Relaxed structures: P42/mnm ZnF2(101) on P21/c ZrO2(110)

3 cells of ZnF2(101) on 2 of ZrO2(110), with [1-1-1] along [1-10]; the film is strained by +1.3% and −3.4% in the plane and +1.3% along its normal. The learned potential PET-MAD placed the film on the substrate, for up to three pairs of terminations. DFT then relaxed up to 6 Å on each side of the interface, with the rest of the substrate held and the rest of the film rigid, and the same atoms of each slab alone.

The interface (84 F, 80 O, 42 Zn and 40 Zr atoms), relaxed in r2SCAN+rVV10:
246
Lattice="-0.8306 7.2795 0 -10.6364 0 0 0 0 50.4" pbc="T T F"
O -7.856 4.173 7.492
O -2.538 4.173 7.492
O -10.375 4.269 7.547
O -5.057 4.269 7.547
O -7.554 7.166 7.622
O -2.236 7.166 7.622
O -9.332 0.494 7.828
O -4.014 0.494 7.828
Zr -9.202 2.585 7.866
Zr -3.884 2.585 7.866
Zr -9.099 5.926 7.993
Zr -3.781 5.926 7.993
O -10.879 2.266 8.987
O -5.561 2.266 8.987
Zr -6.532 4.085 9.12
Zr -1.214 4.085 9.12
Zr -5.697 0.221 9.274
Zr -0.379 0.221 9.274
O -8.201 2.708 9.517
O -2.883 2.708 9.517
O -10.58 5.817 9.583
O -5.261 5.817 9.583
O -7.942 5.721 9.699
O -2.624 5.721 9.699
O -6.898 0.65 11.047
O -1.58 0.65 11.047
O -9.55 0.74 11.128
O -4.232 0.74 11.128
O -6.539 3.644 11.217
O -1.221 3.644 11.217
Zr -9.193 6.253 11.358
Zr -3.875 6.253 11.358
Zr -8.265 2.401 11.562
Zr -2.947 2.401 11.562
O -9.199 4.216 11.801
O -3.881 4.216 11.801
O -10.942 5.966 12.53
O -5.623 5.966 12.53
Zr -5.677 0.512 12.839
Zr -0.359 0.512 12.839
Zr -10.941 3.964 13.032
Zr -5.623 3.964 13.032
O -8.283 6.591 13.138
O -2.964 6.591 13.138
O -9.709 2.185 13.246
O -4.391 2.185 13.246
O -7.05 2.24 13.3
O -1.732 2.24 13.3
O -6.909 4.419 14.693
O -1.591 4.419 14.693
O -9.568 4.474 14.746
O -4.25 4.474 14.746
O -5.676 0.068 14.854
O -0.358 0.068 14.854
Zr -8.336 2.695 14.961
Zr -3.018 2.695 14.961
Zr -8.282 6.147 15.153
Zr -2.963 6.147 15.153
O -8.335 0.693 15.462
O -3.017 0.693 15.462
O -10.111 2.43 16.169
O -4.793 2.43 16.169
Zr -10.995 4.255 16.477
Zr -5.677 4.255 16.477
Zr -10.11 0.428 16.67
Zr -4.792 0.428 16.67
O -7.452 3.055 16.776
O -2.134 3.055 16.776
O -9.709 5.928 16.885
O -4.391 5.928 16.885
O -7.05 5.983 16.938
O -1.732 5.983 16.938
O -6.079 0.883 18.331
O -0.76 0.883 18.331
O -8.738 0.938 18.384
O -3.419 0.938 18.384
O -10.995 3.811 18.493
O -5.676 3.811 18.493
Zr -8.336 6.438 18.599
Zr -3.018 6.438 18.599
Zr -7.451 2.611 18.792
Zr -2.133 2.611 18.792
O -8.335 4.436 19.1
O -3.017 4.436 19.1
O -10.143 6.173 19.766
O -4.799 6.17 19.797
Zr -10.169 0.732 20.099
Zr -4.86 0.701 20.109
Zr -4.772 4.143 20.278
Zr -10.11 4.188 20.29
O -2.155 6.835 20.417
O -3.548 2.346 20.519
O -8.887 2.416 20.521
O -7.487 6.816 20.462
O -6.23 2.451 20.584
O -0.89 2.471 20.587
O -3.377 4.588 21.887
O -6.069 4.661 21.898
O -0.74 4.654 21.971
O -10.129 0.25 22.099
O -4.859 0.302 22.144
O -8.752 4.774 22.068
Zr -7.539 2.944 22.228
Zr -2.125 2.919 22.312
Zr -2.12 6.317 22.417
Zr -7.435 6.421 22.566
O -7.55 0.948 22.787
O -2.075 0.933 22.815
O -9.368 2.692 23.405
O -3.865 2.64 23.486
Zr -4.84 4.443 23.571
Zr -10.192 4.582 23.726
O -3.582 6.021 23.831
Zr -3.863 0.559 23.868
Zr -9.384 0.696 23.905
O -6.753 3.508 24.013
O -1.302 3.496 24.169
O -0.893 6.267 24.244
O -8.929 6.226 24.277
O -6.047 6.186 24.261
F -5.335 1.389 25.113
F -0.286 1.274 25.409
F -8.199 1.339 25.614
Zn -7.745 3.401 25.607
F -9.663 3.978 25.723
F -4.65 4.14 25.7
F -2.963 0.054 25.846
Zn -1.784 6.67 26.037
Zn -1.259 3.079 26.05
Zn -8.614 6.681 26.236
Zn -5.375 5.954 26.254
F -7.274 5.313 26.532
Zn -4.84 2.328 26.707
F -1.99 4.864 26.9
F -10.511 6.645 26.926
F -2.882 2.306 26.986
F -5.056 0.25 27.25
F -6.761 2.983 27.195
F -0.547 2.548 27.906
F -7.508 0.118 28.124
F -4.659 5.136 28.065
F -2.427 7.167 28.055
F -9.255 4.676 28.305
F -5.002 2.379 28.649
Zn -2.748 5.307 28.837
Zn -2.235 1.63 28.851
Zn -6.152 4.034 28.924
Zn -9.968 6.445 28.899
Zn -5.69 0.442 29.042
Zn -9.554 2.914 28.958
F -9.669 0.988 29.647
F -3.762 0.511 29.679
F -7.7 2.991 29.707
F -2.719 3.421 29.664
F -0.935 5.533 29.708
F -6.69 5.769 29.714
F -6.461 0.828 30.771
F -1.58 1.105 30.767
F -10.283 3.254 30.771
F -5.402 3.531 30.767
F -3.469 5.681 30.771
F -9.225 5.958 30.767
Zn -3.192 0.153 31.561
Zn -10.419 1.366 31.563
Zn -7.014 2.579 31.561
Zn -3.605 3.792 31.563
Zn -10.836 5.006 31.561
Zn -7.427 6.219 31.563
F -8.623 1.63 32.357
F -3.74 1.904 32.354
F -1.809 4.057 32.357
F -7.562 4.33 32.354
F -5.631 6.483 32.357
F -11.385 6.757 32.354
F -0.571 1.754 33.408
F -6.327 2.032 33.405
F -4.394 4.181 33.408
F -10.149 4.458 33.405
F -8.216 6.607 33.408
F -3.335 6.885 33.405
Zn -7.938 1.079 34.198
Zn -4.53 2.292 34.2
Zn -1.124 3.506 34.198
Zn -8.352 4.719 34.2
Zn -4.947 5.932 34.198
Zn -1.538 7.145 34.2
F -9.548 0.13 34.994
F -4.665 0.404 34.991
F -2.734 2.557 34.994
F -8.487 2.83 34.991
F -6.556 4.983 34.994
F -1.673 5.257 34.991
F -1.496 0.254 36.045
F -7.252 0.532 36.042
F -5.318 2.681 36.045
F -0.438 2.958 36.042
F -9.141 5.107 36.045
F -4.26 5.385 36.042
Zn -5.454 0.792 36.837
Zn -2.049 2.006 36.835
Zn -9.277 3.219 36.837
Zn -5.871 4.433 36.835
Zn -2.463 5.645 36.837
Zn -9.694 6.859 36.835
F -3.658 1.057 37.632
F -9.412 1.331 37.629
F -7.481 3.483 37.632
F -2.598 3.757 37.629
F -11.303 5.91 37.632
F -6.42 6.184 37.629
F -6.244 1.192 38.675
F -1.336 1.452 38.665
F -10.067 3.619 38.675
F -5.159 3.879 38.665
F -3.253 6.045 38.675
F -8.981 6.305 38.665
Zn -2.914 0.513 39.479
Zn -10.204 1.766 39.482
Zn -6.737 2.939 39.479
Zn -3.39 4.193 39.482
Zn -10.559 5.366 39.479
Zn -7.213 6.62 39.482
F -8.383 2.032 40.207
F -3.466 2.289 40.193
F -1.569 4.458 40.207
F -7.288 4.716 40.193
F -5.391 6.885 40.207
F -11.11 7.142 40.193
F -0.356 2.127 41.357
F -6.059 2.378 41.356
F -4.179 4.554 41.357
F -9.882 4.805 41.356
F -8.001 6.98 41.357
F -3.068 7.231 41.356
Zn -0.35 0.113 42.055
Zn -7.83 1.492 42.061
Zn -4.173 2.54 42.055
Zn -1.016 3.918 42.061
Zn -7.995 4.966 42.055
Zn -4.839 6.345 42.061
F -9.3 0.555 42.882
F -4.37 0.794 42.856
F -2.486 2.982 42.882
F -8.193 3.22 42.856
F -6.309 5.408 42.882
F -1.379 5.647 42.856

The strained slab of P42/mnm ZnF2(101) alone (84 F and 42 Zn atoms), relaxed in r2SCAN+rVV10:
126
Lattice="-0.8306 7.2795 0 -10.6364 0 0 0 0 30.72" pbc="T T F"
F -0.857 1.362 6.703
F -6.564 1.602 6.679
F -4.678 3.789 6.704
F -10.387 4.029 6.678
F -8.502 6.215 6.704
F -3.573 6.455 6.678
Zn -8.035 0.665 7.498
Zn -4.878 2.042 7.505
Zn -1.221 3.091 7.498
Zn -8.701 4.469 7.505
Zn -5.043 5.518 7.498
Zn -1.887 6.895 7.505
F -4.874 0.029 8.2
F -2.991 2.205 8.203
F -8.696 2.456 8.201
F -6.814 4.632 8.203
F -1.882 4.882 8.201
F -10.636 7.058 8.203
F -7.482 0.125 9.351
F -5.587 2.293 9.364
F -0.668 2.552 9.351
F -9.409 4.72 9.364
F -4.49 4.978 9.351
F -2.595 7.146 9.364
Zn -5.659 0.388 10.077
Zn -2.315 1.644 10.08
Zn -9.482 2.815 10.077
Zn -6.137 4.071 10.08
Zn -2.668 5.241 10.077
Zn -9.959 6.497 10.08
F -3.891 0.701 10.892
F -9.622 0.963 10.884
F -7.714 3.127 10.892
F -2.808 3.389 10.884
F -0.9 5.553 10.892
F -6.63 5.816 10.884
F -6.45 0.825 11.931
F -1.57 1.103 11.928
F -10.273 3.252 11.931
F -5.392 3.529 11.928
F -3.459 5.678 11.931
F -9.214 5.956 11.928
Zn -3.181 0.15 12.721
Zn -10.409 1.363 12.723
Zn -7.004 2.577 12.721
Zn -3.595 3.79 12.723
Zn -10.826 5.003 12.721
Zn -7.417 6.216 12.723
F -8.613 1.628 13.517
F -3.73 1.901 13.514
F -1.799 4.054 13.517
F -7.552 4.328 13.514
F -5.621 6.481 13.517
F -11.374 6.755 13.514
F -0.561 1.752 14.568
F -6.317 2.029 14.565
F -4.383 4.178 14.568
F -10.139 4.456 14.565
F -8.206 6.605 14.568
F -3.325 6.882 14.565
Zn -7.928 1.077 15.358
Zn -4.519 2.29 15.36
Zn -1.114 3.504 15.358
Zn -8.342 4.717 15.36
Zn -4.936 5.93 15.358
Zn -1.528 7.143 15.36
F -9.537 0.128 16.154
F -4.654 0.402 16.151
F -2.723 2.554 16.154
F -8.477 2.828 16.151
F -6.546 4.981 16.154
F -1.663 5.255 16.151
F -1.486 0.252 17.205
F -7.241 0.529 17.202
F -5.308 2.679 17.205
F -0.427 2.956 17.202
F -9.13 5.105 17.205
F -4.25 5.382 17.202
Zn -5.444 0.79 17.997
Zn -2.039 2.004 17.995
Zn -9.266 3.217 17.997
Zn -5.861 4.43 17.995
Zn -2.452 5.643 17.997
Zn -9.684 6.857 17.995
F -3.648 1.055 18.792
F -9.401 1.328 18.789
F -7.47 3.481 18.792
F -2.587 3.755 18.789
F -11.293 5.908 18.792
F -6.41 6.181 18.789
F -6.234 1.19 19.835
F -1.326 1.45 19.825
F -10.056 3.617 19.835
F -5.148 3.876 19.825
F -3.243 6.043 19.835
F -8.971 6.303 19.825
Zn -2.904 0.51 20.639
Zn -10.194 1.764 20.642
Zn -6.726 2.937 20.639
Zn -3.38 4.191 20.642
Zn -10.549 5.364 20.639
Zn -7.202 6.617 20.642
F -8.372 2.03 21.367
F -3.455 2.287 21.353
F -1.558 4.456 21.367
F -7.278 4.713 21.353
F -5.38 6.883 21.367
F -11.1 7.14 21.353
F -0.346 2.125 22.517
F -6.049 2.376 22.516
F -4.168 4.552 22.517
F -9.871 4.803 22.516
F -7.991 6.978 22.517
F -3.057 7.229 22.516
Zn -0.34 0.111 23.215
Zn -7.82 1.489 23.221
Zn -4.162 2.538 23.215
Zn -1.006 3.916 23.221
Zn -7.985 4.964 23.215
Zn -4.829 6.342 23.221
F -9.29 0.553 24.042
F -4.36 0.792 24.016
F -2.476 2.979 24.042
F -8.182 3.218 24.016
F -6.298 5.406 24.042
F -1.368 5.645 24.016
